Relaxed structures: Ibam Ti6Ge5(010) on I4/mmm Y2BiO2(001)

2 cells of Ti6Ge5(010) on 6 of Y2BiO2(001), with [001] along [1-10]; the film is strained by +4.8% and +3.3% in the plane and −1.8% along its normal. The learned potential PET-MAD placed the film on the substrate, for up to three pairs of terminations. DFT then relaxed up to 6 Å on each side of the interface, with the rest of the substrate held and the rest of the film rigid, and the same atoms of each slab alone.

The interface (12 Bi, 40 Ge, 24 O, 48 Ti and 24 Y atoms), relaxed in r2SCAN+rVV10:
148
Lattice="3.8552 3.8552 0 -11.5655 11.5655 0 0 0 43.2" pbc="T T F"
Bi -0.008 3.854 7.232
Bi 3.848 3.854 7.232
Bi -3.863 7.709 7.232
Bi -0.008 7.709 7.232
Bi -7.718 11.565 7.232
Bi -3.863 11.565 7.232
Y 1.917 1.928 9.696
Y -1.938 5.783 9.696
Y 1.917 5.783 9.696
Y -5.793 9.638 9.696
Y -1.938 9.638 9.696
Y -5.793 13.493 9.696
O -0.008 1.929 10.815
O -1.936 3.856 10.815
O 1.919 3.856 10.815
O -3.864 5.784 10.815
O -0.008 5.784 10.815
O -5.791 7.711 10.815
O -1.936 7.711 10.815
O -7.719 9.639 10.815
O -3.864 9.639 10.815
O -9.646 11.566 10.815
O -5.791 11.566 10.815
O -7.719 13.494 10.815
Y -0.011 3.858 11.902
Y 3.845 3.858 11.902
Y -3.866 7.713 11.902
Y -0.011 7.713 11.902
Y -7.721 11.568 11.902
Y -3.866 11.568 11.902
Bi -1.928 1.928 14.112
Bi 1.928 1.928 14.112
Bi -5.783 5.783 14.112
Bi -1.928 5.783 14.112
Bi -9.638 9.638 14.112
Bi -5.783 9.638 14.112
Y -3.816 7.676 16.191
Y -7.748 7.753 16.191
Y 0.002 0.005 16.343
Y -3.825 3.831 16.332
Y 0.001 3.861 16.343
Y -7.739 11.599 16.332
O -5.782 7.715 17.264
O -3.854 9.642 17.264
O -3.844 5.79 17.434
O -1.929 7.705 17.433
O -7.72 9.639 17.434
O -5.78 11.579 17.433
O 0.002 1.933 17.451
O -1.922 3.862 17.515
O 1.929 3.861 17.451
O 0 5.784 17.516
O -9.641 11.569 17.517
O -7.708 13.502 17.515
Y -5.833 5.838 18.342
Y -5.731 9.591 18.341
Y -1.948 5.811 18.515
Y -9.616 9.619 18.515
Y -1.908 1.915 18.569
Y 1.911 1.951 18.569
Ge -5.778 7.721 20.863
Ge -3.851 9.65 20.862
Ge 0.004 1.938 20.963
Ge 1.933 3.865 20.963
Ge -3.315 3.326 21.37
Ge -8.242 12.119 21.372
Ti -0.591 4.463 21.505
Ti -5.221 5.237 21.535
Ge -2.52 6.397 21.482
Ge -9.035 9.047 21.483
Ti -6.335 10.208 21.535
Ti -10.965 10.98 21.506
Ti -1.763 1.78 22.971
Ti 1.772 2.098 22.973
Ti -7.474 7.491 23.002
Ti -4.082 7.953 23.002
Ti -2.885 4.824 23.601
Ti -0.953 6.756 23.607
Ti -8.672 10.62 23.601
Ti -6.749 12.543 23.607
Ge -0.216 4.09 23.972
Ge -5.56 5.572 23.997
Ge -5.996 9.871 23.996
Ge -11.34 11.353 23.972
Ge -2.714 2.733 25.278
Ge -3.058 6.927 25.277
Ge -8.498 8.518 25.277
Ge -8.843 12.711 25.279
Ti 0.005 1.939 25.542
Ti 1.933 3.867 25.546
Ti -5.778 7.722 25.55
Ti -3.85 9.65 25.554
Ti -1.277 5.185 26.413
Ti -0.642 8.332 26.415
Ti -7.06 10.968 26.413
Ti -6.424 14.115 26.415
Ge -0.406 0.436 27.608
Ge 0.413 3.446 27.603
Ge -6.189 6.219 27.608
Ge -5.369 9.229 27.603
Ti -2.367 2.381 27.743
Ti -3.408 7.277 27.745
Ti -8.15 8.164 27.743
Ti -9.191 13.059 27.745
Ge -2.888 4.83 28.747
Ge -8.671 10.613 28.747
Ge -0.96 6.758 28.759
Ge -6.743 12.541 28.759
Ti -0.44 4.31 29.766
Ti -5.336 5.348 29.766
Ti -6.223 10.093 29.766
Ti -11.119 11.131 29.766
Ge -1.51 1.523 29.904
Ge 1.517 2.362 29.903
Ge -7.293 7.305 29.904
Ge -4.266 8.145 29.903
Ti -3.204 3.256 31.095
Ti -2.573 6.405 31.09
Ti -8.987 9.039 31.095
Ti -8.355 12.188 31.09
Ti 0.004 1.939 31.977
Ti 1.928 3.868 31.98
Ti -5.779 7.722 31.977
Ti -3.854 9.651 31.98
Ge -0.794 4.668 32.197
Ge -4.984 4.992 32.198
Ge -6.577 10.45 32.197
Ge -10.767 10.775 32.198
Ge -2.112 2.132 33.642
Ge -3.663 7.532 33.642
Ge -7.895 7.915 33.642
Ge -9.446 13.315 33.642
Ti -2.889 4.83 33.858
Ti -0.961 6.759 33.867
Ti -8.671 10.613 33.858
Ti -6.744 12.542 33.867
Ti -0.269 0.282 34.346
Ti 0.273 3.594 34.347
Ti -6.051 6.065 34.346
Ti -5.51 9.377 34.347
Ti -2.893 2.928 35.949
Ti -8.676 8.71 35.949
Ge -4.694 4.712 36.03
Ge -1.077 4.96 36.026
Ti -2.877 6.746 35.951
Ge -10.476 10.495 36.03
Ge -6.86 10.743 36.026
Ti -8.66 12.528 35.951

The strained slab of Ibam Ti6Ge5(010) alone (40 Ge and 48 Ti atoms), relaxed in r2SCAN+rVV10:
88
Lattice="3.8552 3.8552 0 -11.5655 11.5655 0 0 0 28.8" pbc="T T F"
Ge 0.008 1.941 6.844
Ge 1.935 3.864 6.837
Ge -5.775 7.723 6.844
Ge -3.848 9.647 6.837
Ge -3.284 3.294 7.429
Ti -0.577 4.454 7.366
Ti -5.193 5.21 7.366
Ge -2.487 6.366 7.427
Ge -9.067 9.075 7.428
Ti -6.359 10.236 7.366
Ti -10.975 10.993 7.366
Ge -8.268 12.149 7.427
Ti -1.739 1.758 8.946
Ti 1.754 2.123 8.948
Ti -7.521 7.539 8.947
Ti -4.03 7.906 8.949
Ti -2.885 4.831 9.571
Ti -0.958 6.76 9.578
Ti -8.667 10.614 9.57
Ti -6.74 12.542 9.578
Ge -0.204 4.081 9.888
Ge -5.565 5.581 9.889
Ge -5.987 9.863 9.889
Ge -11.348 11.364 9.889
Ge -2.71 2.734 11.226
Ge -3.059 6.928 11.228
Ge -8.492 8.517 11.227
Ge -8.842 12.711 11.228
Ti 0.008 1.939 11.485
Ti 1.935 3.867 11.487
Ti -5.775 7.722 11.485
Ti -3.848 9.65 11.488
Ti -1.275 5.185 12.355
Ti -0.639 8.332 12.357
Ti -7.058 10.968 12.355
Ti -6.422 14.114 12.357
Ge -0.404 0.436 13.55
Ge 0.416 3.446 13.545
Ge -6.187 6.219 13.55
Ge -5.367 9.229 13.545
Ti -2.365 2.381 13.685
Ti -3.406 7.277 13.687
Ti -8.148 8.163 13.685
Ti -9.189 13.059 13.687
Ge -2.886 4.83 14.689
Ge -0.958 6.758 14.701
Ge -8.669 10.613 14.689
Ge -6.741 12.541 14.701
Ti -0.438 4.31 15.708
Ti -5.334 5.348 15.708
Ti -6.22 10.092 15.708
Ti -11.117 11.13 15.708
Ge -1.508 1.522 15.845
Ge 1.519 2.362 15.845
Ge -7.29 7.305 15.845
Ge -4.264 8.145 15.845
Ti -3.201 3.256 17.037
Ti -2.57 6.405 17.032
Ti -8.984 9.039 17.037
Ti -8.353 12.188 17.032
Ti 0.006 1.939 17.919
Ti 1.931 3.868 17.921
Ti -5.777 7.722 17.919
Ti -3.852 9.651 17.921
Ge -0.792 4.668 18.139
Ge -4.982 4.992 18.14
Ge -6.574 10.45 18.139
Ge -10.764 10.775 18.14
Ge -2.11 2.132 19.584
Ge -3.661 7.532 19.584
Ge -7.893 7.914 19.584
Ge -9.444 13.315 19.584
Ti -2.887 4.83 19.8
Ti -0.959 6.759 19.809
Ti -8.669 10.613 19.8
Ti -6.741 12.542 19.809
Ti -0.266 0.282 20.288
Ti 0.275 3.594 20.289
Ti -6.049 6.065 20.288
Ti -5.508 9.377 20.289
Ti -2.891 2.928 21.891
Ti -2.875 6.745 21.892
Ti -8.673 8.71 21.891
Ti -8.658 12.528 21.892
Ge -4.691 4.712 21.971
Ge -1.075 4.96 21.967
Ge -10.474 10.495 21.971
Ge -6.858 10.743 21.967

The interface (12 Bi, 40 Ge, 24 O, 48 Ti and 24 Y atoms), relaxed in r2SCAN+rVV10:
148
Lattice="3.8552 3.8552 0 -11.5655 11.5655 0 0 0 43.2" pbc="T T F"
Bi -0.008 3.854 7.163
Bi 3.848 3.854 7.163
Bi -3.863 7.709 7.163
Bi -0.008 7.709 7.163
Bi -7.718 11.565 7.163
Bi -3.863 11.565 7.163
Y 1.917 1.928 9.627
Y -1.938 5.783 9.627
Y 1.917 5.783 9.627
Y -5.793 9.638 9.627
Y -1.938 9.638 9.627
Y -5.793 13.493 9.627
O -0.008 1.929 10.747
O -1.936 3.856 10.747
O 1.919 3.856 10.747
O -3.864 5.784 10.747
O -0.008 5.784 10.747
O -5.791 7.711 10.747
O -1.936 7.711 10.747
O -7.719 9.639 10.747
O -3.864 9.639 10.747
O -9.646 11.566 10.747
O -5.791 11.566 10.747
O -7.719 13.494 10.747
Y -0.011 3.858 11.834
Y 3.845 3.858 11.834
Y -3.866 7.713 11.834
Y -0.011 7.713 11.834
Y -7.721 11.568 11.834
Y -3.866 11.568 11.834
Bi -1.928 1.928 14.044
Bi 1.928 1.928 14.044
Bi -5.783 5.783 14.044
Bi -1.928 5.783 14.044
Bi -9.638 9.638 14.044
Bi -5.783 9.638 14.044
Y -0.09 3.791 16.22
Y 3.732 3.823 16.208
Y -3.873 3.877 16.18
Y -7.644 7.803 16.219
Y -3.82 7.836 16.208
Y -7.73 11.587 16.179
O -3.854 5.861 17.241
O -9.713 11.567 17.24
O -0.046 5.762 17.264
O -5.76 11.615 17.262
O -0.131 1.863 17.414
O -1.999 3.821 17.434
O 1.808 3.788 17.414
O -5.715 7.845 17.414
O -1.907 7.801 17.406
O -7.674 9.712 17.433
O -3.785 9.761 17.413
O -7.798 13.476 17.405
Y -1.958 5.821 18.317
Y -5.818 13.526 18.316
Y 1.799 1.836 18.403
Y 1.783 5.708 18.44
Y -5.688 5.915 18.403
Y -5.705 9.786 18.438
Ge -3.857 5.79 20.859
Ge -0.177 5.967 20.858
Ge -9.641 11.57 20.858
Ge -5.963 11.746 20.858
Ti -2.047 3.959 21.103
Ti -2 7.79 21.101
Ti -7.81 9.76 21.103
Ti -7.787 13.569 21.101
Ti 0.549 1.362 22.508
Ti 1.178 4.629 22.523
Ti -5.212 7.164 22.511
Ti -4.625 10.391 22.523
Ti -3.955 3.963 23.057
Ti -2.029 5.889 23.05
Ti -9.74 9.743 23.051
Ti -7.814 11.67 23.056
Ge -1.262 3.199 23.376
Ge -2.791 8.582 23.37
Ge -7.048 8.977 23.376
Ge -8.58 14.359 23.37
Ge 0.059 5.724 24.744
Ge -4.12 6.061 24.743
Ge -5.721 11.509 24.744
Ge -9.912 11.836 24.742
Ti -1.069 1.069 24.998
Ti 0.862 2.995 25.002
Ti -6.845 6.853 24.998
Ti -4.92 8.784 25.002
Ti -2.316 4.253 25.859
Ti -1.746 7.536 25.86
Ti -8.103 10.032 25.859
Ti -7.535 13.313 25.86
Ge -0.659 2.579 27.064
Ge 2.377 3.424 27.069
Ge -6.441 8.362 27.064
Ge -3.405 9.207 27.069
Ti 0.416 5.369 27.204
Ti -4.48 6.409 27.206
Ti -5.367 11.151 27.204
Ti -10.263 12.192 27.206
Ge -3.96 3.963 28.208
Ge -2.032 5.891 28.22
Ge -9.743 9.746 28.208
Ge -7.815 11.674 28.22
Ti -1.512 3.442 29.227
Ti -2.553 8.336 29.227
Ti -7.295 9.225 29.227
Ti -8.336 14.118 29.227
Ge 0.445 1.495 29.364
Ge 1.274 4.51 29.364
Ge -5.338 7.278 29.364
Ge -4.509 10.293 29.364
Ti -3.645 5.538 30.551
Ti -0.42 6.244 30.556
Ti -9.427 11.321 30.551
Ti -6.203 12.026 30.556
Ti -1.067 1.068 31.423
Ti 0.857 3 31.423
Ti -6.85 6.851 31.423
Ti -4.926 8.782 31.423
Ge -1.854 3.787 31.675
Ge -2.21 7.992 31.675
Ge -7.637 9.569 31.675
Ge -7.993 13.774 31.675
Ge 0.65 5.138 33.012
Ge -4.715 6.643 33.014
Ge -5.133 10.921 33.012
Ge -10.498 12.426 33.014
Ti -3.958 3.961 33.314
Ti -2.033 5.891 33.323
Ti -9.741 9.744 33.314
Ti -7.815 11.674 33.323
Ti -0.851 2.779 33.97
Ti 2.571 3.215 33.966
Ti -6.634 8.562 33.97
Ti -3.212 8.997 33.966
Ge -2.403 4.335 35.446
Ge -1.657 7.457 35.446
Ge -8.186 10.117 35.446
Ge -7.44 13.239 35.446
Ti 0.264 5.525 35.515
Ti -4.333 6.263 35.519
Ti -5.519 11.308 35.515
Ti -10.116 12.046 35.519
Ge -1.072 1.073 36.087
Ge 0.863 3.005 36.087
Ge -6.855 6.856 36.087
Ge -4.92 8.788 36.087

The strained slab of Ibam Ti6Ge5(010) alone (40 Ge and 48 Ti atoms), relaxed in r2SCAN+rVV10:
88
Lattice="3.8552 3.8552 0 -11.5655 11.5655 0 0 0 28.8" pbc="T T F"
Ge -0.18 2.066 6.791
Ge -0.002 5.741 6.791
Ge -5.963 7.849 6.791
Ge -5.784 11.524 6.791
Ti -1.973 3.857 6.885
Ti 1.792 3.951 6.885
Ti -7.756 9.64 6.885
Ti -3.991 9.734 6.885
Ti -4.643 6.526 8.504
Ti -1.323 7.063 8.504
Ti -10.425 12.308 8.504
Ti -7.106 12.846 8.504
Ti -0.091 3.904 8.938
Ti 1.836 5.831 8.938
Ti -5.874 9.686 8.938
Ti -3.946 11.614 8.938
Ge 2.612 3.129 9.183
Ge -2.794 4.678 9.183
Ge -3.17 8.912 9.183
Ge -8.577 10.461 9.183
Ge 0.057 1.827 10.655
Ge -0.24 5.98 10.656
Ge -5.726 7.609 10.655
Ge -6.022 11.763 10.656
Ti -2.983 6.795 10.876
Ti -1.054 8.722 10.88
Ti -8.765 12.577 10.876
Ti -6.837 14.505 10.88
Ti -1.73 3.61 11.744
Ti 1.544 4.197 11.744
Ti -7.512 9.393 11.744
Ti -4.239 9.98 11.744
Ge -3.393 5.292 12.958
Ge -2.573 8.302 12.954
Ge -9.175 11.074 12.958
Ge -8.356 14.085 12.954
Ti 0.429 1.454 13.093
Ti -0.612 6.35 13.095
Ti -5.354 7.236 13.093
Ti -6.395 12.132 13.095
Ge -0.092 3.903 14.097
Ge 1.836 5.831 14.109
Ge -5.875 9.686 14.097
Ge -3.947 11.614 14.109
Ti 2.356 3.383 15.116
Ti -2.54 4.421 15.116
Ti -3.426 9.165 15.116
Ti -8.323 10.204 15.116
Ge -4.496 6.378 15.254
Ge -1.47 7.218 15.253
Ge -10.279 12.161 15.254
Ge -7.253 13.001 15.253
Ti -0.408 2.329 16.445
Ti 0.224 5.478 16.441
Ti -6.19 8.111 16.445
Ti -5.559 11.261 16.441
Ti -2.982 6.791 17.312
Ti -1.058 8.723 17.313
Ti -8.764 12.574 17.312
Ti -6.84 14.505 17.313
Ge 2.014 3.727 17.565
Ge -2.197 4.077 17.564
Ge -3.769 9.509 17.565
Ge -7.98 9.86 17.564
Ge 0.663 1.223 18.901
Ge -0.847 6.583 18.903
Ge -5.12 7.006 18.901
Ge -6.63 12.366 18.903
Ti -0.09 3.901 19.203
Ti 1.835 5.832 19.212
Ti -5.872 9.684 19.203
Ti -3.947 11.614 19.212
Ti -3.199 5.082 19.856
Ti -2.765 8.502 19.859
Ti -8.981 10.865 19.856
Ti -8.548 14.285 19.859
Ge -1.644 3.542 21.336
Ge 1.465 4.275 21.336
Ge -7.427 9.325 21.336
Ge -4.318 10.058 21.336
Ti 0.277 1.611 21.405
Ti -0.465 6.203 21.408
Ti -5.506 7.393 21.405
Ti -6.248 11.986 21.408
Ge -2.987 6.796 21.977
Ge -1.052 8.728 21.977
Ge -8.769 12.579 21.977
Ge -6.834 14.511 21.977

The interface (12 Bi, 40 Ge, 24 O, 48 Ti and 24 Y atoms), relaxed in r2SCAN+rVV10:
148
Lattice="3.8552 3.8552 0 -11.5655 11.5655 0 0 0 40.96" pbc="T T F"
Y -1.931 1.931 6.555
Y 1.924 1.931 6.555
Y -5.786 5.787 6.555
Y -1.931 5.787 6.555
Y -9.641 9.642 6.555
Y -5.786 9.642 6.555
O -0.004 1.931 7.524
O -1.929 3.858 7.527
O 1.926 3.858 7.527
O -3.859 5.787 7.524
O -0.004 5.786 7.524
O -5.785 7.713 7.527
O -1.929 7.713 7.527
O -7.714 9.642 7.524
O -3.859 9.642 7.524
O -9.64 11.568 7.527
O -5.785 11.568 7.527
O -7.714 13.497 7.524
Y -0.005 3.856 8.751
Y 3.85 3.856 8.751
Y -3.86 7.712 8.751
Y -0.005 7.712 8.751
Y -7.715 11.567 8.751
Y -3.86 11.567 8.751
Bi -1.928 1.928 10.813
Bi 1.928 1.928 10.813
Bi -5.783 5.783 10.813
Bi -1.928 5.783 10.813
Bi -9.638 9.638 10.813
Bi -5.783 9.638 10.813
Y -3.857 3.897 12.96
Y 0.011 3.86 12.97
Y 3.844 3.853 12.982
Y -7.71 7.714 12.97
Y -3.843 7.734 12.966
Y -7.743 11.579 12.975
O 0.005 5.815 14.031
O -5.804 11.572 14.046
O -0.007 1.921 14.088
O -1.929 3.88 14.071
O 1.933 3.87 14.129
O -3.842 5.821 14.11
O -5.764 7.731 14.071
O -1.926 7.736 14.11
O -3.858 9.644 14.121
O -7.725 9.65 14.083
O -9.665 11.562 14.128
O -7.726 13.502 14.127
Y 1.906 1.925 15.182
Y -1.954 1.976 15.17
Y -5.765 5.815 15.164
Y -1.887 5.798 15.169
Y -5.811 9.666 15.17
Y -5.786 13.461 15.188
Bi 0.05 3.847 17.061
Bi -7.641 7.662 17.061
Bi -0.216 7.87 17.384
Bi -7.89 11.771 17.409
Bi -7.033 14.678 18.15
Bi -3.12 6.992 18.155
Ti 1.939 3.652 19.287
Ti -2.038 4.145 19.272
Ti -3.732 9.589 19.276
Ti -8.061 9.705 19.271
Ge -0.304 2.157 19.482
Ge 0.266 5.589 19.52
Ge -6.067 7.946 19.493
Ge -5.651 11.248 19.51
Ti -7.097 12.897 20.741
Ti -1.388 7.027 20.755
Ti -4.575 6.479 20.901
Ti -10.402 12.239 20.904
Ti -0.1 3.889 21.509
Ti 1.883 5.788 21.514
Ti -5.856 9.627 21.509
Ti -3.954 11.608 21.507
Ge 2.575 3.083 21.714
Ge -2.768 4.632 21.707
Ge -3.144 8.934 21.707
Ge -8.553 10.423 21.706
Ge 0.103 1.783 23.117
Ge -0.284 6.012 23.08
Ge -5.699 7.547 23.113
Ge -6.074 11.794 23.078
Ti -2.994 6.79 23.318
Ti -1.041 8.696 23.342
Ti -8.755 12.547 23.34
Ti -6.848 14.503 23.324
Ti -1.723 3.581 24.194
Ti 1.525 4.195 24.205
Ti -7.499 9.372 24.193
Ti -4.253 9.983 24.202
Ge -3.393 5.275 25.414
Ge -2.573 8.286 25.41
Ge -9.175 11.058 25.414
Ge -8.356 14.068 25.41
Ti 0.429 1.437 25.55
Ti -5.354 7.22 25.55
Ti -0.612 6.333 25.552
Ti -6.395 12.116 25.552
Ge -0.092 3.886 26.553
Ge 1.836 5.814 26.566
Ge -5.875 9.669 26.553
Ge -3.947 11.597 26.566
Ti 2.356 3.366 27.573
Ti -2.54 4.404 27.572
Ti -3.426 9.149 27.573
Ti -8.323 10.187 27.572
Ge -4.496 6.362 27.71
Ge -1.47 7.201 27.71
Ge -10.279 12.144 27.71
Ge -7.253 12.984 27.71
Ti -0.408 2.312 28.901
Ti 0.223 5.462 28.897
Ti -6.19 8.095 28.901
Ti -5.559 11.245 28.897
Ti -2.982 6.775 29.768
Ti -1.058 8.706 29.769
Ti -8.764 12.557 29.768
Ti -6.84 14.489 29.769
Ge 2.014 3.71 30.021
Ge -2.197 4.06 30.02
Ge -3.769 9.493 30.021
Ge -7.98 9.843 30.02
Ge 0.663 1.207 31.358
Ge -0.847 6.567 31.359
Ge -5.12 6.989 31.358
Ge -6.63 12.349 31.359
Ti -0.09 3.885 31.66
Ti 1.835 5.815 31.669
Ti -5.872 9.668 31.66
Ti -3.947 11.598 31.669
Ti -3.199 5.066 32.312
Ti -2.765 8.486 32.316
Ti -8.981 10.848 32.312
Ti -8.548 14.268 32.316
Ge -1.644 3.525 33.792
Ge 1.465 4.258 33.792
Ge -7.427 9.308 33.792
Ge -4.318 10.041 33.792
Ti 0.277 1.594 33.861
Ti -0.465 6.186 33.864
Ti -5.506 7.377 33.861
Ti -6.248 11.969 33.864
Ge -2.987 6.779 34.433
Ge -1.052 8.712 34.433
Ge -8.769 12.562 34.433
Ge -6.834 14.494 34.433
